Relaxed crystal structures

Si2BP (Pca21), relaxed in r2SCAN:
{"group": "Pca2_1", "cell": {"a": 6.036, "b": 7.032, "c": 5.781}, "sites": [["B", "4a", 0.086, 0.1143, 0], ["Si", "4a", 0.1053, 0.0968, 0.3558], ["Si", "4a", 0.0811, 0.6383, 0.0083], ["P", "4a", 0.0551, 0.6511, 0.4041]]}

Si2BP (Pna21), relaxed in r2SCAN:
{"group": "Pna2_1", "cell": {"a": 6.023, "b": 6.987, "c": 5.774}, "sites": [["B", "4a", 0.0796, 0.1253, 0], ["P", "4a", 0.0843, 0.625, 0.0008], ["Si", "4a", 0.065, 0.1008, 0.3487], ["Si", "4a", 0.1037, 0.6496, 0.3998]]}
